Relaxed structures from a DFT study of the MnP-type NiSi(010) / 15.8 O atoms per nm² / MnP-type NiSi(010) junction

They can include metastable forms and reference structures, such as a clean host or a free molecule. Learned potentials proposed many of the starting structures, and made any amorphous part.

The stack (Ni62O9Si62), relaxed in r2SCAN under constraints:
133
Lattice="7.5598 0 0 0.6486 7.5319 0 0 0 41" pbc="T T F"
Si 1.579 0.156 6.5
Si 6.043 0.783 6.5
Ni 2.607 2.285 6.5
Ni 0.377 3.708 6.5
Si 5.684 3.922 6.5
Si 2.587 4.549 6.5
Ni 6.711 6.051 6.5
Ni 4.482 7.474 6.5
Ni 0 0 8.172
Si 4.124 1.502 8.172
Si 1.027 2.13 8.172
Ni 6.333 2.343 8.172
Ni 4.104 3.766 8.172
Si 0.668 5.268 8.172
Si 5.132 5.896 8.172
Ni 2.878 6.109 8.172
Si 1.579 0.156 9.844
Si 6.043 0.783 9.844
Ni 2.607 2.285 9.844
Ni 0.377 3.708 9.844
Si 5.684 3.922 9.844
Si 2.587 4.549 9.844
Ni 6.711 6.051 9.844
Ni 4.482 7.474 9.844
Si 4.145 1.531 11.478
Si 1.028 2.115 11.515
Ni 6.341 2.36 11.499
Ni 4.092 3.78 11.513
Si 0.664 5.27 11.518
Si 5.127 5.888 11.5
Ni 2.859 6.105 11.528
Ni 0.649 7.53 11.521
Ni 4.475 7.482 13.08
Si 6.051 0.766 13.171
Ni 2.611 2.278 13.162
Ni 0.371 3.722 13.191
Si 5.674 3.92 13.187
Si 2.581 4.565 13.242
Ni 6.695 6.047 13.183
Si 1.572 0.072 13.26
Si 0.997 2.143 14.738
Si 4.983 5.933 14.726
Si 4.127 1.478 14.78
Ni 6.307 2.339 14.782
Ni 4.082 3.757 14.797
Si 0.643 5.207 14.922
Ni 0.042 0.009 14.965
Ni 2.734 5.974 15.177
Ni 6.652 6.096 16.184
Ni 2.518 2.082 16.374
Ni 4.487 7.493 16.446
Si 6.007 0.711 16.515
Si 6.439 3.924 16.515
Si 1.517 0.052 16.77
Si 2.586 4.234 16.752
Ni 7.698 2.089 16.891
Ni 4.766 2.465 16.95
Ni 4.555 5.123 16.87
O 1.711 6.967 18.243
O 1.692 4.369 18.4
Si 1.177 2.702 18.751
Si 4.798 6.028 18.923
Si 4.094 1.678 18.961
O 4.413 0.091 19.301
Si 1.953 5.784 19.301
O 2.522 2.032 19.433
O 5.954 5.046 19.582
O 3.452 5.709 19.849
O 5.059 2.537 19.995
O 7.742 2.989 20.145
Si 6.094 3.693 20.479
O 0.889 5.872 20.478
Si 0.535 2.879 22.03
Si 0.63 5.527 22.071
Ni 6.327 4.081 22.626
Si 0.113 0.7 22.892
Ni 5.567 1.592 22.962
Ni 2.269 1.64 23.061
Ni 2.037 4.155 23.113
Si 3.897 0.002 23.221
Si 4.05 3.183 23.17
Ni 6.755 6.671 23.248
Ni 4.4 5.35 23.547
Ni 2.261 6.67 23.462
Ni 7.363 2.723 24.451
Ni 3.966 1.507 25.05
Si 5.91 4.464 24.961
Ni 0.527 5.267 25.042
Si 1.742 0.729 25.108
Si 6.155 1.023 25.11
Si 2.826 5.097 25.123
Ni 1.943 2.99 25.308
Ni 5.707 6.652 25.362
Ni 0.255 1.417 26.744
Ni 5.682 2.86 26.67
Si 7.859 3.722 26.709
Si 7.472 6.77 26.745
Si 3.631 0.001 26.808
Si 3.475 3.083 26.832
Ni 4.381 5.193 26.832
Ni 2.149 6.638 26.752
Si 1.773 0.665 28.434
Si 6.262 1.294 28.42
Ni 1.777 2.928 28.417
Si 5.921 4.387 28.406
Si 2.8 5.056 28.444
Ni 0.55 5.261 28.439
Ni 5.887 6.683 28.417
Ni 4.015 1.507 28.484
Ni 0.282 1.436 30.104
Ni 5.612 2.859 30.104
Si 3.359 3.073 30.104
Si 7.822 3.7 30.104
Ni 4.386 5.202 30.104
Ni 2.157 6.625 30.104
Si 7.463 6.839 30.104
Si 4.367 7.466 30.104
Si 1.799 0.653 31.776
Si 6.262 1.281 31.776
Ni 4.009 1.494 31.776
Ni 1.779 2.917 31.776
Si 5.903 4.419 31.776
Si 2.807 5.047 31.776
Ni 0.553 5.26 31.776
Ni 5.884 6.683 31.776
Ni 0.282 1.436 33.448
Ni 5.612 2.859 33.448
Si 3.359 3.073 33.448
Si 7.822 3.7 33.448
Ni 4.386 5.202 33.448
Ni 2.157 6.625 33.448
Si 7.463 6.839 33.448
Si 4.367 7.466 33.448

The stack (Ni62O9Si62), relaxed in r2SCAN under constraints:
133
Lattice="7.5598 0 0 0.6486 7.5319 0 0 0 41" pbc="T T F"
Si 1.579 0.156 6.5
Si 6.043 0.783 6.5
Ni 2.607 2.285 6.5
Ni 0.377 3.708 6.5
Si 5.684 3.922 6.5
Si 2.587 4.549 6.5
Ni 6.711 6.051 6.5
Ni 4.482 7.474 6.5
Ni 0 0 8.172
Si 4.124 1.502 8.172
Si 1.027 2.13 8.172
Ni 6.333 2.343 8.172
Ni 4.104 3.766 8.172
Si 0.668 5.268 8.172
Si 5.132 5.896 8.172
Ni 2.878 6.109 8.172
Si 1.579 0.156 9.844
Si 6.043 0.783 9.844
Ni 2.607 2.285 9.844
Ni 0.377 3.708 9.844
Si 5.684 3.922 9.844
Si 2.587 4.549 9.844
Ni 6.711 6.051 9.844
Ni 4.482 7.474 9.844
Ni -0.001 0.002 11.515
Si 4.142 1.521 11.486
Si 1.029 2.115 11.514
Ni 6.337 2.358 11.503
Ni 4.093 3.776 11.507
Si 0.67 5.276 11.512
Si 5.122 5.888 11.499
Ni 2.86 6.105 11.533
Ni 4.477 7.471 13.109
Si 1.58 0.08 13.247
Si 6.04 0.775 13.172
Ni 2.625 2.28 13.157
Ni 0.366 3.728 13.17
Si 5.663 3.933 13.188
Si 2.601 4.556 13.25
Ni 6.693 6.056 13.173
Si 0.991 2.15 14.706
Si 4.132 1.483 14.802
Ni 6.295 2.366 14.774
Ni 4.099 3.766 14.842
Si 5.024 5.918 14.773
Ni 0.037 0.018 14.917
Si 0.64 5.23 14.872
Ni 2.753 5.926 15.183
Ni 6.712 6.105 16.216
Ni 2.518 2.052 16.343
Si 5.963 0.736 16.475
Ni 4.467 7.471 16.453
Si 6.496 3.933 16.585
Si 1.48 0.015 16.719
Ni 7.706 2.062 16.827
Si 2.759 4.166 16.837
Ni 4.791 2.516 17.04
Ni 4.647 5.162 16.982
O 1.441 6.854 18.07
O 1.804 4.268 18.406
Si 1.23 2.563 18.7
Si 4.711 6.169 19.028
Si 4.196 1.735 19.079
Si 1.803 5.77 19.193
O 2.567 1.85 19.311
O 4.584 0.163 19.395
O 3.24 6.066 19.803
O 0.29 2.612 20.034
O 5.563 5.13 19.975
O 4.795 2.632 20.344
O 0.684 5.692 20.316
Si 5.273 4.001 21.102
Si 0.369 2.417 21.676
Si 0.548 5.371 21.914
Si 7.428 0.373 22.766
Ni 6.66 3.894 22.773
Ni 2.004 1.145 22.952
Ni 5.262 1.264 22.996
Ni 1.62 3.739 22.978
Si 4.332 7.048 23.126
Ni 4.358 4.759 23.209
Ni 6.573 6.358 23.172
Ni 2.098 6.235 23.361
Si 3.557 2.69 23.453
Ni 7.174 2.207 24.464
Si 5.663 3.889 24.914
Si 2.709 4.65 24.932
Si 1.531 0.246 25.029
Si 5.962 0.477 25.027
Ni 7.884 4.751 24.983
Ni 3.768 0.945 25.054
Ni 1.819 2.516 25.156
Ni 5.477 6.088 25.231
Ni 5.48 2.313 26.633
Si 7.685 3.173 26.637
Ni 1.937 6.092 26.631
Ni 7.609 0.868 26.684
Si 7.241 6.228 26.671
Si 3.262 2.553 26.778
Ni 4.182 4.656 26.768
Si 4.082 6.962 26.751
Si 1.56 0.106 28.349
Si 5.724 3.846 28.342
Si 6.056 0.736 28.355
Ni 3.808 0.954 28.406
Ni 1.573 2.379 28.362
Si 2.591 4.519 28.372
Ni 7.907 4.717 28.358
Ni 5.682 6.134 28.366
Ni 0.08 0.89 30.035
Ni 5.41 2.312 30.035
Si 3.156 2.526 30.035
Si 7.62 3.153 30.035
Ni 4.184 4.656 30.035
Ni 1.955 6.078 30.035
Si 7.261 6.292 30.035
Si 4.164 6.919 30.035
Si 1.596 0.107 31.707
Si 6.06 0.734 31.707
Ni 3.806 0.947 31.707
Ni 1.577 2.37 31.707
Si 5.701 3.873 31.707
Si 2.604 4.5 31.707
Ni 7.911 4.713 31.707
Ni 5.681 6.136 31.707
Ni 0.08 0.89 33.379
Ni 5.41 2.312 33.379
Si 3.156 2.526 33.379
Si 7.62 3.153 33.379
Ni 4.184 4.656 33.379
Ni 1.955 6.078 33.379
Si 7.261 6.292 33.379
Si 4.164 6.919 33.379

The stack (Ni61O9Si61), relaxed in r2SCAN under constraints:
131
Lattice="7.5598 0 0 0.6486 7.5319 0 0 0 41" pbc="T T F"
Si 1.579 0.156 6.5
Si 6.043 0.783 6.5
Ni 2.607 2.285 6.5
Ni 0.377 3.708 6.5
Si 5.684 3.922 6.5
Si 2.587 4.549 6.5
Ni 6.711 6.051 6.5
Ni 4.482 7.474 6.5
Ni 0 0 8.172
Si 4.124 1.502 8.172
Si 1.027 2.13 8.172
Ni 6.333 2.343 8.172
Ni 4.104 3.766 8.172
Si 0.668 5.268 8.172
Si 5.132 5.896 8.172
Ni 2.878 6.109 8.172
Si 1.579 0.156 9.844
Si 6.043 0.783 9.844
Ni 2.607 2.285 9.844
Ni 0.377 3.708 9.844
Si 5.684 3.922 9.844
Si 2.587 4.549 9.844
Ni 6.711 6.051 9.844
Ni 4.482 7.474 9.844
Ni 0.002 0.001 11.511
Si 4.135 1.489 11.516
Si 1.009 2.133 11.504
Ni 6.334 2.351 11.501
Ni 4.105 3.765 11.497
Si 0.669 5.245 11.531
Si 5.104 5.899 11.493
Ni 2.864 6.116 11.515
Ni 2.607 2.275 13.107
Ni 6.701 6.053 13.095
Si 1.561 0.166 13.213
Si 6.032 0.8 13.17
Si 5.729 3.934 13.155
Si 2.584 4.531 13.165
Ni 4.484 7.49 13.217
Ni 0.409 3.683 13.254
Ni 4.145 3.759 14.721
Ni 2.881 6.107 14.746
Ni 7.467 0.053 14.787
Si 0.659 5.381 14.811
Si 5.147 5.898 14.831
Si 4.079 1.542 14.852
Si 1.081 1.991 14.912
Ni 6.328 2.314 14.893
Si 2.474 4.458 16.24
Ni 0.421 3.69 16.346
Ni 2.635 2.225 16.437
Ni 6.706 5.989 16.411
Ni 4.482 7.513 16.407
Si 5.945 0.711 16.484
Si 5.795 3.871 16.468
Ni 4.263 5.255 17.065
O 6.497 1.062 18
Si 3.082 0.639 18.433
O 7.817 6.112 18.359
O 3.43 2.301 18.479
Si 0.594 4.48 18.481
O 1.45 0.544 18.574
Si 3.527 3.943 18.748
Si 7.499 0.114 18.854
O 2.022 4.357 19.288
O 7.047 3.851 19.52
O 3.607 0.028 19.882
O 4.526 4.222 20.018
O 7.165 0.275 20.409
Si 5.993 4.16 20.717
Si 3.269 0.007 21.489
Si 8.099 7.49 21.988
Ni 6.986 5.327 22.41
Ni 1.795 1.381 22.643
Ni 5.274 0.026 22.836
Si 3.99 1.873 22.794
Si 0.691 3.439 22.796
Ni 5.635 3.399 22.803
Ni 2.39 6.395 22.841
Si 4.63 5.672 22.891
Ni 3.13 3.916 23.122
Ni 7.074 1.593 23.533
Ni 7.925 6.529 24.294
Ni 3.257 0.273 24.644
Si 1.808 4.874 24.668
Si 1.094 0.551 24.804
Ni 7.1 3.959 24.832
Si 4.783 4.068 24.846
Si 5.374 0.968 24.898
Ni 1.848 2.623 24.884
Ni 5.721 6.152 24.909
Si 3.341 1.745 26.431
Ni 2.022 6.392 26.441
Ni 6.804 0.274 26.523
Si 0.245 2.433 26.451
Ni 5.536 2.6 26.509
Ni 3.233 4.036 26.51
Si 7.369 5.528 26.452
Si 4.235 6.157 26.494
Ni 3.025 0.21 28.148
Si 5.237 1.032 28.139
Ni 7.116 3.971 28.135
Si 4.849 4.192 28.142
Si 1.736 4.834 28.136
Ni 5.883 6.303 28.138
Si 0.79 0.441 28.161
Ni 1.802 2.557 28.157
Ni 6.739 0.269 29.811
Si 3.303 1.771 29.811
Si 0.207 2.398 29.811
Ni 5.513 2.612 29.811
Ni 3.284 4.035 29.811
Si 7.407 5.537 29.811
Si 4.311 6.164 29.811
Ni 2.057 6.378 29.811
Ni 3.013 0.211 31.483
Si 0.759 0.424 31.483
Si 5.223 1.051 31.483
Ni 1.786 2.554 31.483
Ni 7.117 3.977 31.483
Si 4.863 4.19 31.483
Si 1.767 4.817 31.483
Ni 5.89 6.32 31.483
Ni 6.739 0.269 33.155
Si 3.303 1.771 33.155
Si 0.207 2.398 33.155
Ni 5.513 2.612 33.155
Ni 3.284 4.035 33.155
Si 7.407 5.537 33.155
Si 4.311 6.164 33.155
Ni 2.057 6.378 33.155

The stack (Ni62O9Si62), relaxed in r2SCAN under constraints:
133
Lattice="7.5598 0 0 0.6486 7.5319 0 0 0 41" pbc="T T F"
Si 1.579 0.156 6.5
Si 6.043 0.783 6.5
Ni 2.607 2.285 6.5
Ni 0.377 3.708 6.5
Si 5.684 3.922 6.5
Si 2.587 4.549 6.5
Ni 6.711 6.051 6.5
Ni 4.482 7.474 6.5
Ni 0 0 8.172
Si 4.124 1.502 8.172
Si 1.027 2.13 8.172
Ni 6.333 2.343 8.172
Ni 4.104 3.766 8.172
Si 0.668 5.268 8.172
Si 5.132 5.896 8.172
Ni 2.878 6.109 8.172
Si 1.579 0.156 9.844
Si 6.043 0.783 9.844
Ni 2.607 2.285 9.844
Ni 0.377 3.708 9.844
Si 5.684 3.922 9.844
Si 2.587 4.549 9.844
Ni 6.711 6.051 9.844
Ni 4.482 7.474 9.844
Ni 7.551 0.003 11.514
Si 4.131 1.499 11.514
Si 1.009 2.104 11.492
Ni 6.326 2.344 11.513
Ni 4.105 3.77 11.499
Si 0.671 5.268 11.508
Si 5.135 5.91 11.516
Ni 2.874 6.111 11.521
Ni 2.573 2.264 13.14
Si 5.743 3.968 13.133
Si 1.556 0.125 13.201
Si 6.013 0.809 13.217
Ni 0.4 3.686 13.157
Si 2.581 4.523 13.17
Ni 6.742 6.069 13.155
Ni 4.468 7.485 13.202
Ni 4.172 3.819 14.691
Ni 6.321 2.405 14.835
Si 5.16 5.92 14.827
Ni 2.865 6.051 14.845
Ni 8.182 7.488 14.849
Si 3.87 1.578 14.879
Si 1.009 2.053 14.885
Si 0.673 5.192 14.9
Si 5.884 0.781 16.306
Si 2.658 4.135 16.303
Ni 6.733 6.073 16.404
Ni 0.557 3.594 16.544
Ni 4.416 7.514 16.496
Si 2.093 7.321 16.591
Ni 2.201 1.861 16.788
Ni 4.538 2.529 16.871
Ni 4.389 5.264 16.97
Si 6.12 3.921 17.069
O 1.181 6.724 17.852
Si 1.068 3.09 18.728
O 2.333 2.016 18.953
Si 4.008 2.043 18.983
Si 4.454 6.619 18.963
O 1.763 4.48 19.249
Si 1.583 6.076 19.291
O 4.478 0.527 19.405
O 2.985 6.716 19.716
O 7.561 2.624 19.895
O 5.21 5.458 19.856
O 4.401 3.004 20.261
O 7.943 6.378 20.322
Si 4.887 4.369 21.021
Si 7.581 2.687 21.551
Si 7.735 5.787 21.836
Ni 6.338 4.222 22.634
Si 7.06 0.725 22.768
Ni 1.263 4.09 22.819
Ni 1.652 1.482 22.871
Ni 4.891 1.597 22.92
Si 3.97 7.385 23.027
Ni 4.002 5.102 23.102
Ni 6.206 6.689 23.134
Ni 1.744 6.574 23.314
Si 3.192 3.035 23.35
Ni 6.79 2.557 24.399
Si 5.304 4.243 24.796
Si 2.36 4.974 24.836
Ni 7.532 5.085 24.873
Si 1.156 0.604 24.956
Si 5.576 0.823 24.965
Ni 3.387 1.293 24.964
Ni 1.449 2.874 25.042
Ni 5.09 6.429 25.163
Ni 5.105 2.665 26.534
Si 7.321 3.521 26.547
Ni 1.568 6.432 26.53
Ni 7.233 1.214 26.608
Si 6.875 6.558 26.572
Si 2.882 2.902 26.681
Ni 3.808 4.998 26.69
Si 3.702 7.309 26.669
Si 5.355 4.187 28.249
Si 1.186 0.445 28.257
Si 5.676 1.081 28.266
Ni 3.431 1.301 28.316
Ni 1.198 2.721 28.275
Si 2.216 4.861 28.283
Ni 7.535 5.061 28.268
Ni 5.311 6.478 28.269
Ni 7.267 1.232 29.943
Ni 5.038 2.655 29.943
Si 2.784 2.869 29.943
Si 7.248 3.496 29.943
Ni 3.811 4.998 29.943
Ni 1.582 6.421 29.943
Si 6.888 6.635 29.943
Si 3.792 7.262 29.943
Si 1.224 0.449 31.615
Si 5.688 1.077 31.615
Ni 3.434 1.29 31.615
Ni 1.205 2.713 31.615
Si 5.328 4.215 31.615
Si 2.232 4.843 31.615
Ni 7.538 5.056 31.615
Ni 5.309 6.479 31.615
Ni 7.267 1.232 33.287
Ni 5.038 2.655 33.287
Si 2.784 2.869 33.287
Si 7.248 3.496 33.287
Ni 3.811 4.998 33.287
Ni 1.582 6.421 33.287
Si 6.888 6.635 33.287
Si 3.792 7.262 33.287

The stack (Ni62O9Si62), relaxed in r2SCAN under constraints:
133
Lattice="7.5598 0 0 0.6486 7.5319 0 0 0 41" pbc="T T F"
Si 1.579 0.156 6.5
Si 6.043 0.783 6.5
Ni 2.607 2.285 6.5
Ni 0.377 3.708 6.5
Si 5.684 3.922 6.5
Si 2.587 4.549 6.5
Ni 6.711 6.051 6.5
Ni 4.482 7.474 6.5
Ni 0 0 8.172
Si 4.124 1.502 8.172
Si 1.027 2.13 8.172
Ni 6.333 2.343 8.172
Ni 4.104 3.766 8.172
Si 0.668 5.268 8.172
Si 5.132 5.896 8.172
Ni 2.878 6.109 8.172
Si 1.579 0.156 9.844
Si 6.043 0.783 9.844
Ni 2.607 2.285 9.844
Ni 0.377 3.708 9.844
Si 5.684 3.922 9.844
Si 2.587 4.549 9.844
Ni 6.711 6.051 9.844
Ni 4.482 7.474 9.844
Ni 7.557 0.005 11.517
Si 4.129 1.508 11.504
Si 1.025 2.126 11.512
Ni 6.329 2.354 11.505
Ni 4.101 3.772 11.509
Si 0.677 5.275 11.513
Si 5.124 5.891 11.506
Ni 2.869 6.114 11.515
Si 1.576 0.141 13.217
Si 6.027 0.775 13.173
Ni 2.616 2.289 13.164
Ni 0.372 3.726 13.172
Si 5.672 3.911 13.205
Si 2.615 4.562 13.214
Ni 6.7 6.052 13.168
Ni 4.466 7.463 13.154
Si 4.131 1.499 14.827
Si 1.016 2.279 14.806
Ni 6.308 2.314 14.82
Ni 4.105 3.771 14.836
Si 5.058 5.878 14.791
Ni 0.65 7.53 14.848
Si 0.658 5.228 14.862
Ni 2.802 6.049 15.016
Ni 6.694 5.999 16.262
Si 1.642 0.333 16.362
Ni 2.628 2.332 16.368
Si 6.011 0.627 16.49
Ni 4.484 7.457 16.469
Si 6.457 3.835 16.652
Si 2.423 4.506 16.774
Ni 7.694 1.93 16.933
Ni 4.554 5.055 16.972
Ni 4.835 2.347 17.118
O 1.404 4.978 17.98
Si 0.773 1.308 18.983
Si 3.977 1.479 19.096
Si 4.554 5.919 19.09
O 0.974 7.274 19.209
O 2.359 1.487 19.338
Si 1.544 5.789 19.378
O 5.102 7.454 19.395
O 3.079 5.848 19.824
O 5.38 4.902 20.099
O 7.583 2.051 20.237
O 4.529 2.414 20.35
O 0.654 4.999 20.451
Si 5.061 3.72 21.166
Si 7.656 1.913 21.864
Si 7.941 4.828 22.032
Ni 6.406 3.43 22.878
Si 7.892 7.366 22.907
Ni 1.793 0.654 23.097
Ni 5.097 0.794 23.107
Ni 1.386 3.216 23.163
Si 4.138 6.582 23.24
Ni 4.139 4.299 23.333
Ni 6.363 5.862 23.254
Ni 1.912 5.732 23.493
Si 3.364 2.206 23.551
Ni 6.976 1.747 24.575
Si 5.454 3.411 25.034
Si 2.507 4.15 25.069
Ni 7.68 4.278 25.116
Si 6.431 7.53 25.139
Ni 3.585 0.463 25.167
Si 1.999 7.277 25.166
Ni 1.621 2.009 25.313
Ni 5.295 5.615 25.34
Ni 7.424 0.39 26.805
Ni 5.295 1.832 26.754
Si 7.49 2.697 26.76
Ni 1.749 5.608 26.764
Si 7.05 5.755 26.797
Si 3.085 2.07 26.906
Ni 3.998 4.177 26.887
Si 3.901 6.479 26.87
Si 5.872 0.256 28.478
Ni 3.624 0.471 28.53
Ni 1.388 1.9 28.48
Si 5.538 3.365 28.466
Si 2.406 4.038 28.495
Ni 7.72 4.237 28.482
Ni 5.495 5.653 28.494
Si 2.024 7.158 28.474
Ni 7.454 0.409 30.159
Ni 5.225 1.832 30.159
Si 2.971 2.045 30.159
Si 7.435 2.672 30.159
Ni 3.998 4.175 30.159
Ni 1.769 5.598 30.159
Si 7.075 5.811 30.159
Si 3.979 6.438 30.159
Si 5.875 0.253 31.831
Ni 3.621 0.467 31.831
Ni 1.392 1.889 31.831
Si 5.515 3.392 31.831
Si 2.419 4.019 31.831
Ni 7.725 4.233 31.831
Ni 5.496 5.655 31.831
Si 2.06 7.158 31.831
Ni 7.454 0.409 33.503
Ni 5.225 1.832 33.503
Si 2.971 2.045 33.503
Si 7.435 2.672 33.503
Ni 3.998 4.175 33.503
Ni 1.769 5.598 33.503
Si 7.075 5.811 33.503
Si 3.979 6.438 33.503

The stack (Ni61O9Si61), relaxed in r2SCAN under constraints:
131
Lattice="7.5598 0 0 0.6486 7.5319 0 0 0 41" pbc="T T F"
Si 1.579 0.156 6.5
Si 6.043 0.783 6.5
Ni 2.607 2.285 6.5
Ni 0.377 3.708 6.5
Si 5.684 3.922 6.5
Si 2.587 4.549 6.5
Ni 6.711 6.051 6.5
Ni 4.482 7.474 6.5
Ni 0 0 8.172
Si 4.124 1.502 8.172
Si 1.027 2.13 8.172
Ni 6.333 2.343 8.172
Ni 4.104 3.766 8.172
Si 0.668 5.268 8.172
Si 5.132 5.896 8.172
Ni 2.878 6.109 8.172
Si 1.579 0.156 9.844
Si 6.043 0.783 9.844
Ni 2.607 2.285 9.844
Ni 0.377 3.708 9.844
Si 5.684 3.922 9.844
Si 2.587 4.549 9.844
Ni 6.711 6.051 9.844
Ni 4.482 7.474 9.844
Ni 7.558 0.002 11.505
Si 4.134 1.525 11.487
Si 1.029 2.134 11.517
Ni 6.333 2.359 11.492
Ni 4.098 3.773 11.51
Si 0.672 5.267 11.515
Si 5.134 5.884 11.508
Ni 2.875 6.098 11.533
Si 1.591 0.187 13.146
Ni 4.497 7.489 13.105
Si 6.024 0.782 13.159
Ni 2.603 2.288 13.201
Ni 0.382 3.708 13.183
Si 5.692 3.926 13.184
Si 2.602 4.532 13.235
Ni 6.714 6.042 13.159
Ni 2.851 6.173 14.735
Si 4.09 1.514 14.829
Ni 6.337 2.327 14.782
Ni 4.146 3.779 14.838
Si 5.081 5.897 14.815
Ni 0.678 7.527 14.772
Si 0.999 2.196 14.883
Si 0.734 5.246 14.867
Ni 6.812 6.095 16.34
Ni 4.55 7.473 16.338
Si 1.619 0.114 16.424
Si 5.956 4.09 16.356
Si 6.195 0.716 16.497
Ni 2.51 2.17 16.514
Ni 4.821 2.331 16.978
Ni 7.553 2.538 16.988
O 1.908 6.802 17.8
O 4.445 6.104 18.136
Si 2.233 3.02 18.534
Si 6.062 6.337 18.521
Si 2.954 6.066 18.785
O 0.582 2.931 18.935
Si 4.815 1.758 19.095
O 2.552 4.541 19.05
O 5.272 0.209 19.436
O 6.669 5.163 19.502
O 3.152 2.13 19.809
O 5.74 2.75 20.008
Si 7.113 3.67 20.086
O 2.968 6.934 20.121
Si 2.686 2.245 21.587
Si 2.955 6.913 21.748
Ni 0.643 3.418 22.084
Si 2.753 4.527 22.472
Ni 1.041 5.996 22.586
Ni 1.043 0.982 22.667
Ni 4.64 3.189 22.706
Si 6.567 4.757 22.745
Ni 4.599 5.772 22.728
Si 6.431 1.743 22.851
Ni 3.719 0.775 22.979
Ni 6.549 7.092 23.153
Si 0.978 2.441 24.416
Ni 1.58 4.458 24.394
Si 4.009 2.323 24.701
Ni 6.262 3.216 24.694
Si 4.919 6.783 24.747
Ni 2.606 6.925 24.688
Ni 3.961 4.6 24.823
Si 7.835 6.161 24.774
Ni 7.233 0.798 24.903
Ni 2.409 3.042 26.317
Ni 3.649 0.787 26.403
Si 1.393 0.919 26.394
Si 5.825 1.686 26.413
Si 5.514 4.771 26.399
Si 2.411 5.364 26.377
Ni 7.734 4.541 26.469
Ni 6.474 6.916 26.483
Si 0.849 2.949 28.038
Ni 7.36 0.838 28.072
Si 3.9 2.356 28.061
Ni 6.137 3.191 28.09
Ni 3.892 4.61 28.062
Si 8.037 6.094 28.072
Si 4.908 6.727 28.092
Ni 2.668 6.941 28.077
Ni 3.631 0.779 29.739
Si 1.377 0.992 29.739
Si 5.841 1.62 29.739
Ni 2.404 3.122 29.739
Ni 7.735 4.545 29.739
Si 5.481 4.758 29.739
Si 2.385 5.385 29.739
Ni 6.508 6.888 29.739
Ni 7.358 0.837 31.411
Si 3.921 2.339 31.411
Si 0.825 2.966 31.411
Ni 6.131 3.18 31.411
Ni 3.902 4.603 31.411
Si 8.025 6.105 31.411
Si 4.929 6.732 31.411
Ni 2.675 6.946 31.411
Ni 3.631 0.779 33.083
Si 1.377 0.992 33.083
Si 5.841 1.62 33.083
Ni 2.404 3.122 33.083
Ni 7.735 4.545 33.083
Si 5.481 4.758 33.083
Si 2.385 5.385 33.083
Ni 6.508 6.888 33.083
